Relaxed surfaces of RbBC8 (P-62m)

Miller indices refer to the conventional cell with roughly a = 13.1 Å, c = 5.6 Å. A slab's termination, or an adsorbate's site, needn't be the most stable one. Unless it was free, the lattice is the bulk crystal's, which may come from another functional.

A (0001) slab (12 B, 96 C and 12 Rb atoms), relaxed in r2SCAN+rVV10 with the first 6 atoms held:
120
Lattice="13.0664 0 0 -6.5332 11.3158 0 0 0 27.1501" pbc="T T F"
Rb 4.036 0 13.575
Rb 8.454 0 13.575
Rb -2.018 3.495 13.575
Rb 2.306 3.995 13.575
Rb -4.227 7.321 13.575
Rb 4.515 7.821 13.575
Rb 8.676 0 8.146
Rb 2.195 3.802 8.146
Rb -4.338 7.514 8.146
C 1.436 0 10.749
C 2.906 0 10.726
B 5.826 0 10.728
C -0.718 1.244 10.749
C 3.644 1.26 10.734
C 5.069 1.298 10.734
C -1.453 2.517 10.726
C 10.153 2.526 10.734
C 9.408 3.74 10.734
C -0.731 3.786 10.734
B -2.913 5.046 10.728
C -1.41 5.039 10.734
B 3.62 6.27 10.728
C 5.123 6.277 10.734
C 5.802 7.53 10.734
C 2.874 7.576 10.734
C 3.62 8.79 10.734
C 5.08 8.799 10.726
C -1.465 10.017 10.734
C -2.889 10.056 10.734
C 5.815 10.072 10.749
C 7.32 0 10.767
B 10.159 0 10.803
C 11.649 0 10.759
C 0.709 1.228 10.759
C 7.989 1.28 10.777
C 9.418 1.307 10.786
B 1.454 2.518 10.803
C 2.956 2.506 10.786
C 5.787 2.54 10.756
C 7.231 2.515 10.76
C 7.973 3.741 10.756
C 0.692 3.813 10.786
C 3.647 3.757 10.777
C 5.096 3.796 10.76
C 1.43 5.037 10.777
C 2.873 4.977 10.767
C 5.84 5.034 10.756
C 7.273 5.005 10.76
C -3.66 6.339 10.767
C -0.693 6.281 10.756
C 0.74 6.311 10.76
C 7.963 6.279 10.777
C -1.438 7.52 10.76
C 7.225 7.502 10.786
C -2.886 7.559 10.777
C 1.44 7.575 10.756
B -5.079 8.798 10.803
C -3.577 8.81 10.786
C -0.747 8.776 10.756
C 0.698 8.801 10.76
C 1.456 10.036 10.777
C 2.885 10.009 10.786
C -5.824 10.088 10.759
C 1.433 0 16.392
C 2.904 0 16.378
B 5.834 0 16.36
C 7.324 0 16.42
B 10.154 0 16.424
C 11.648 0 16.397
C -0.716 1.241 16.392
C 0.709 1.229 16.397
C 3.643 1.266 16.373
C 5.071 1.298 16.363
C 7.99 1.276 16.419
C 9.414 1.305 16.411
C -1.452 2.515 16.378
B 1.456 2.522 16.424
C 2.956 2.51 16.411
C 5.789 2.543 16.384
C 7.232 2.514 16.393
C 10.148 2.521 16.373
C 7.97 3.742 16.384
C 9.407 3.742 16.363
C -0.725 3.788 16.373
C 0.696 3.815 16.411
C 3.643 3.758 16.419
C 5.094 3.796 16.393
C -1.411 5.04 16.363
C 1.433 5.034 16.419
C 2.871 4.973 16.42
C 5.841 5.031 16.384
C 7.273 5.006 16.393
B -2.917 5.053 16.36
C -3.662 6.343 16.42
C -0.692 6.285 16.384
C 0.74 6.31 16.393
B 3.616 6.263 16.36
C 5.122 6.275 16.363
C 7.966 6.281 16.419
C -1.439 7.52 16.393
C 5.809 7.528 16.373
C 7.229 7.501 16.411
C -2.89 7.557 16.419
C 1.437 7.574 16.384
C 2.873 7.574 16.363
B -5.077 8.793 16.424
C -3.577 8.805 16.411
C -0.745 8.773 16.384
C 0.699 8.802 16.393
C 3.615 8.794 16.373
C 5.081 8.801 16.378
C -2.891 10.049 16.373
C -1.463 10.017 16.363
C 1.457 10.04 16.419
C 2.881 10.011 16.411
C -5.824 10.087 16.397
C 5.817 10.075 16.392
Rb 4.229 0 19.004
Rb -2.115 3.663 19.004
Rb 4.419 7.653 19.004

A (0001) slab (12 B, 96 C and 12 Rb atoms), relaxed in r2SCAN+rVV10 with the first 60 atoms held:
120
Lattice="13.0664 0 0 -6.5332 11.3158 0 0 0 24.3376" pbc="T T F"
Rb 4.036 0 10.763
Rb 8.454 0 10.763
Rb -2.018 3.495 10.763
Rb 2.306 3.995 10.763
Rb -4.227 7.321 10.763
Rb 4.515 7.821 10.763
C 1.433 0 13.575
C 2.905 0 13.575
B 5.829 0 13.575
C 7.321 0 13.575
B 10.156 0 13.575
C 11.649 0 13.575
C -0.717 1.241 13.575
C 0.709 1.227 13.575
C 3.643 1.263 13.575
C 5.069 1.298 13.575
C 7.989 1.278 13.575
C 9.415 1.305 13.575
C -1.452 2.516 13.575
B 1.455 2.52 13.575
C 2.956 2.509 13.575
C 5.788 2.542 13.575
C 7.231 2.515 13.575
C 10.151 2.524 13.575
C 7.971 3.741 13.575
C 9.407 3.741 13.575
C -0.728 3.787 13.575
C 0.695 3.814 13.575
C 3.646 3.758 13.575
C 5.096 3.796 13.575
B -2.915 5.048 13.575
C -1.41 5.039 13.575
C 1.432 5.036 13.575
C 2.873 4.975 13.575
C 5.841 5.032 13.575
C 7.273 5.005 13.575
C -3.661 6.34 13.575
C -0.692 6.283 13.575
C 0.74 6.311 13.575
B 3.619 6.268 13.575
C 5.123 6.276 13.575
C 7.965 6.28 13.575
C -1.438 7.52 13.575
C 5.805 7.529 13.575
C 7.228 7.501 13.575
C -2.887 7.558 13.575
C 1.438 7.575 13.575
C 2.874 7.575 13.575
B -5.078 8.796 13.575
C -3.577 8.807 13.575
C -0.745 8.774 13.575
C 0.698 8.801 13.575
C 3.618 8.792 13.575
C 5.081 8.8 13.575
C -1.464 10.017 13.575
C 1.456 10.037 13.575
C 2.882 10.011 13.575
C -5.825 10.089 13.575
C -2.89 10.053 13.575
C 5.817 10.075 13.575
C 1.438 0 8.012
C 2.906 0 7.975
B 5.83 0 7.974
C 7.324 0 7.973
B 10.153 0 7.98
C 11.646 0 8.018
C -0.719 1.245 8.012
C 0.71 1.23 8.018
C 3.645 1.264 7.975
C 5.067 1.301 7.991
C 7.992 1.277 7.977
C 9.414 1.308 7.986
C -1.453 2.517 7.975
B 1.457 2.523 7.98
C 2.959 2.509 7.986
C 5.784 2.543 8.004
C 7.233 2.515 8
C 10.149 2.525 7.975
C 7.972 3.738 8.004
C 9.406 3.738 7.991
C -0.728 3.788 7.975
C 0.694 3.817 7.986
C 3.643 3.756 7.977
C 5.094 3.794 8
B -2.915 5.049 7.974
C -1.407 5.039 7.991
C 1.431 5.033 7.977
C 2.871 4.973 7.973
C 5.843 5.035 8.004
C 7.272 5.007 8
C -3.662 6.343 7.973
C -0.69 6.281 8.004
C 0.739 6.309 8
B 3.618 6.267 7.974
C 5.126 6.277 7.991
C 7.965 6.283 7.977
C -1.439 7.521 8
C 5.805 7.527 7.975
C 7.227 7.499 7.986
C -2.89 7.56 7.977
C 1.439 7.578 8.004
C 2.873 7.578 7.991
B -5.076 8.793 7.98
C -3.574 8.807 7.986
C -0.749 8.773 8.004
C 0.7 8.801 8
C 3.616 8.791 7.975
C 5.08 8.799 7.975
C -1.466 10.015 7.991
C 1.459 10.039 7.977
C 2.881 10.008 7.986
C -5.823 10.086 8.018
C -2.888 10.052 7.975
C 5.814 10.07 8.012
Rb 2.744 0 16.41
Rb 7.689 0 16.395
Rb -1.372 2.376 16.41
Rb 2.689 4.657 16.395
Rb -3.844 6.659 16.395
Rb 5.161 8.939 16.41

A (10-11) slab (18 B, 144 C and 18 Rb atoms), relaxed in r2SCAN+rVV10 with the first 74 atoms held:
180
Lattice="13.0664 0 0 6.5332 12.6368 0 0 0 30.7886" pbc="T T F"
C 5.069 3.845 12.602
C 9.415 3.839 12.605
C 3.643 3.877 12.586
C 7.989 3.863 12.593
C 12.35 3.896 12.577
C 13.775 3.909 12.57
Rb 15.373 9.837 12.765
Rb 11.049 9.389 12.987
C 10.151 2.748 13.148
B 1.455 2.751 13.146
C 2.956 2.761 13.141
C 7.231 2.756 13.144
C 11.614 2.755 13.144
C 5.788 2.731 13.156
C 3.646 1.643 13.697
C 5.096 1.608 13.714
C 12.338 1.617 13.71
C 13.761 1.592 13.722
C 7.971 1.658 13.69
C 9.407 1.658 13.689
C 2.873 0.553 14.239
C 1.432 0.498 14.266
C 5.841 0.501 14.264
C 7.273 0.526 14.252
B 10.152 0.487 14.271
C 11.656 0.495 14.267
Rb 4.036 6.26 14.543
Rb 8.454 6.26 14.543
C 7.273 11.993 14.833
B 10.152 12.032 14.814
C 11.656 12.024 14.818
C 14.498 12.021 14.819
C 15.939 11.967 14.847
C 18.907 12.018 14.821
C 7.971 10.862 15.396
C 9.407 10.861 15.396
C 12.338 10.902 15.376
C 13.761 10.927 15.363
C 16.712 10.877 15.388
C 18.162 10.911 15.371
C 5.788 9.788 15.93
C 7.231 9.764 15.942
C 10.151 9.772 15.938
C 11.614 9.764 15.941
B 14.521 9.768 15.939
C 16.022 9.758 15.944
Rb 11.049 3.13 16.098
Rb 2.306 2.683 16.321
C 12.35 8.623 16.509
C 13.775 8.611 16.515
C 16.71 8.642 16.499
C 5.069 8.674 16.483
C 7.989 8.656 16.492
C 9.415 8.68 16.48
B 5.829 7.512 17.061
C 7.321 7.512 17.061
B 10.156 7.512 17.061
C 11.649 7.512 17.061
C 14.499 7.512 17.061
C 15.971 7.512 17.061
C 5.069 6.349 17.639
C 9.415 6.343 17.642
C 3.643 6.381 17.623
C 7.989 6.367 17.63
C 12.35 6.4 17.614
C 13.775 6.413 17.608
Rb 15.373 12.341 17.802
Rb 11.049 11.893 18.024
C 5.788 5.235 18.193
C 2.956 5.265 18.178
C 7.231 5.26 18.181
C 10.151 5.252 18.185
C 11.614 5.259 18.181
B 14.521 5.255 18.183
Rb 11.261 7.465 7.837
B 1.7 0.146 8.332
C 11.552 0.205 8.264
C 10.309 0.135 8.404
C 3.025 0.553 8.484
C 18.913 11.737 8.644
C 5.864 0.251 8.741
C 7.101 0.419 8.715
C 7.25 11.742 8.654
C 10.122 11.907 8.888
C 15.881 11.926 8.906
C 14.484 11.947 9.016
C 11.544 11.852 9.064
C 7.977 10.612 9.177
C 18.2 10.618 9.18
C 9.398 10.709 9.233
B 16.69 10.657 9.281
Rb 3.895 3.314 9.539
C 12.351 10.727 9.508
C 13.786 10.761 9.469
C 5.839 9.482 9.706
C 7.268 9.46 9.711
C 15.929 9.483 9.816
B 10.142 9.552 9.826
Rb 8.617 2.75 9.891
C 11.639 9.563 9.932
C 14.495 9.552 9.861
C 7.965 8.323 10.277
C 9.403 8.336 10.311
C 5.091 8.377 10.26
C 16.707 8.358 10.295
C 12.339 8.413 10.404
C 13.761 8.435 10.359
C 7.228 7.221 10.814
C 10.147 7.243 10.849
C 5.783 7.25 10.809
C 11.613 7.245 10.889
C 16.023 7.242 10.856
B 14.523 7.252 10.868
Rb 11.406 0.225 11.283
C 3.645 6.118 11.405
C 5.067 6.14 11.376
C 7.988 6.111 11.371
C 9.412 6.143 11.374
C 12.352 6.103 11.45
C 13.776 6.095 11.453
Rb 8.846 12.565 11.466
C 2.907 4.995 11.997
B 5.827 4.985 11.976
C 7.322 4.979 11.968
B 10.154 4.992 11.993
C 11.649 4.997 12.009
C 14.501 4.999 12.007
C 7.972 4.168 18.74
C 5.097 4.121 18.769
C 12.338 4.142 18.793
C 13.763 4.122 18.806
C 3.646 4.161 18.768
C 9.409 4.176 18.751
C 5.842 3.013 19.323
C 7.274 3.038 19.307
B 10.155 3.026 19.372
C 11.658 3.031 19.375
C 14.501 3.046 19.382
C 2.875 3.092 19.353
Rb 8.126 9.116 19.398
Rb 17.174 9.059 19.368
B 3.621 1.925 19.925
C 5.125 1.903 19.884
C 7.965 1.892 19.867
C 9.408 1.857 19.927
C 12.378 1.918 19.937
C 13.811 1.906 19.95
C 5.803 0.767 20.404
C 7.227 0.773 20.361
C 2.878 0.748 20.494
C 1.446 0.776 20.504
C 10.183 0.762 20.452
C 11.632 0.8 20.476
Rb 11.106 6.566 20.768
C 11.604 12.244 20.918
B 14.523 12.222 20.874
C 16.028 12.246 20.937
C 10.152 12.262 20.979
C 18.862 12.309 21.038
C 7.234 12.324 21.057
Rb 15.561 5.784 21.223
C 12.328 11.043 21.302
C 13.755 11.015 21.332
C 16.728 11.137 21.486
C 9.418 11.151 21.489
C 7.996 11.234 21.586
C 18.153 11.156 21.554
C 11.593 9.844 21.737
C 14.525 9.899 21.774
B 10.094 9.844 21.889
C 15.938 9.978 21.895
C 12.548 8.921 22.046
C 13.779 8.688 22.062
B 5.882 9.956 22.127
C 7.366 10.071 22.141
C 9.384 8.44 22.346
C 16.755 8.938 22.358
C 8.314 9.109 22.399
C 4.921 8.824 22.463
Rb 8.594 1.821 22.885

A (20-21) slab (18 B, 144 C and 18 Rb atoms), relaxed in r2SCAN+rVV10 with the first 60 atoms held:
180
Lattice="13.0664 0 0 6.5332 15.9566 0 0 0 27.4877" pbc="T T F"
C 13.761 14.603 11.939
C 7.971 14.551 11.991
C 9.407 14.551 11.991
C 12.338 14.583 11.959
C 16.712 14.563 11.979
C 18.162 14.59 11.952
C 5.788 6.129 12.432
C 7.231 6.148 12.412
C 10.151 6.142 12.419
C 11.614 6.148 12.413
B 14.521 6.145 12.416
C 2.956 6.152 12.408
Rb 8.454 9.915 12.634
Rb 17.102 9.915 12.634
C 5.788 13.7 12.836
C 10.151 13.688 12.849
C 7.231 13.681 12.855
C 11.614 13.682 12.855
B 14.521 13.685 12.852
C 16.022 13.677 12.859
C 5.096 5.24 13.316
C 12.338 5.246 13.309
C 13.761 5.227 13.329
C 3.646 5.267 13.289
C 7.971 5.279 13.277
C 9.407 5.279 13.277
C 7.989 12.804 13.727
C 9.415 12.823 13.708
C 16.71 12.793 13.738
C 18.136 12.819 13.713
Rb 8.84 0.757 13.806
C 12.35 12.778 13.753
C 13.775 12.768 13.763
C 2.873 4.403 14.147
Rb 4.515 0.403 14.159
C 5.841 4.363 14.187
C 7.273 4.383 14.168
B 10.152 4.352 14.199
C 11.656 4.358 14.192
C 14.498 4.36 14.19
B 5.829 11.898 14.628
C 7.321 11.898 14.628
B 10.156 11.898 14.628
C 11.649 11.898 14.628
C 14.499 11.898 14.628
C 15.971 11.898 14.628
C 9.406 3.435 15.11
B 3.619 3.487 15.058
C 5.123 3.481 15.064
C 7.965 3.479 15.067
C 12.374 3.476 15.069
C 13.806 3.456 15.089
Rb 11.049 7.436 15.098
Rb 15.373 7.082 15.45
C 5.069 10.977 15.544
C 7.989 10.991 15.53
C 9.415 10.972 15.549
C 12.35 11.018 15.503
C 13.775 11.027 15.494
C 16.71 11.002 15.519
C 5.033 10.547 8.049
C 8.114 10.461 8.128
C 9.351 10.554 8.125
C 16.871 10.55 8.2
C 13.635 11.12 8.263
C 12.505 10.606 8.397
C 11.55 2.151 8.564
C 10.307 2.138 8.699
B 1.705 2.161 8.68
C 3.028 2.6 8.698
Rb 3.645 5.608 8.706
C 5.824 9.679 8.835
C 7.233 9.658 8.848
Rb 8.537 5.434 8.921
C 10.207 9.723 8.895
C 5.881 2.388 9.038
C 7.117 2.551 8.959
C 11.61 9.747 9.016
C 15.952 9.864 8.967
B 14.463 9.982 9.041
Rb 15.691 13.219 9.137
C 0.721 1.283 9.324
C 12.386 1.268 9.31
C 9.352 1.488 9.449
C 3.595 1.511 9.482
C 7.957 1.564 9.563
C 5.019 1.504 9.651
C 5.047 8.807 9.676
C 8.016 8.762 9.696
C 9.431 8.814 9.691
Rb 10.86 12.859 9.681
C 16.685 8.854 9.751
C 12.357 8.849 9.888
C 13.773 8.933 9.888
C 1.448 0.388 10.19
C 11.672 0.389 10.189
C 2.869 0.489 10.199
B 10.162 0.448 10.256
C 5.822 0.554 10.403
C 7.257 0.576 10.359
B 5.822 7.869 10.578
C 7.319 7.862 10.58
B 10.166 7.897 10.624
C 15.963 7.951 10.645
C 11.651 7.925 10.68
C 14.504 7.992 10.679
C 7.273 15.438 11.081
B 10.146 15.524 11.113
C 14.496 15.521 11.133
C 18.912 15.454 11.068
C 11.643 15.533 11.162
C 15.937 15.471 11.153
Rb 11.261 3.285 11.351
C 3.642 7.032 11.521
C 5.066 6.988 11.534
C 7.987 6.995 11.52
C 9.412 6.985 11.545
C 12.358 7.05 11.54
C 13.781 7.079 11.518
Rb 2.281 2.948 11.717
C 5.805 2.572 15.919
C 7.227 2.59 15.904
C 1.445 2.58 15.986
C 2.877 2.56 15.986
C 10.177 2.585 15.974
C 11.628 2.598 15.951
C 7.224 10.091 16.338
Rb 17.172 14.134 16.309
C 5.79 10.066 16.377
C 10.148 10.071 16.392
C 11.606 10.1 16.401
B 14.52 10.147 16.443
C 16.02 10.137 16.424
Rb 8.202 14.106 16.353
C 5.07 1.645 16.788
C 3.619 1.671 16.829
B 7.989 1.668 16.812
C 9.492 1.694 16.85
C 12.33 1.727 16.866
C 13.769 1.742 16.876
C 7.961 9.158 17.111
C 5.104 9.144 17.228
C 9.394 9.135 17.178
C 12.32 9.199 17.306
C 16.739 9.245 17.283
C 13.752 9.237 17.374
C 5.796 0.632 17.542
C 7.221 0.643 17.604
C 2.888 0.784 17.671
C 10.191 0.806 17.71
C 1.465 0.886 17.732
C 11.621 0.828 17.754
C 7.246 8.181 17.861
C 5.829 8.127 17.98
B 10.074 8.076 18.036
C 11.575 8.2 18.102
C 14.552 8.379 18.209
C 15.971 8.385 18.178
Rb 6.3 4.455 18.291
C 11.595 15.563 18.298
Rb 11.162 4.435 18.434
C 14.526 15.666 18.358
C 8.139 7.321 18.478
B 10.1 15.622 18.457
C 15.936 15.788 18.459
C 7.37 15.918 18.629
C 9.28 6.865 18.736
B 18.952 15.819 18.668
C 5.219 7.121 18.799
B 3.886 7.485 18.787
C 12.503 7.464 18.828
Rb 10.892 11.886 18.794
C 12.546 14.759 18.861
C 13.736 7.489 18.955
C 13.78 14.584 18.967
Rb 15.678 11.672 19.152
C 16.754 14.937 19.217
C 8.321 15.087 19.179
C 9.389 14.434 19.335
C 17.986 14.861 19.347
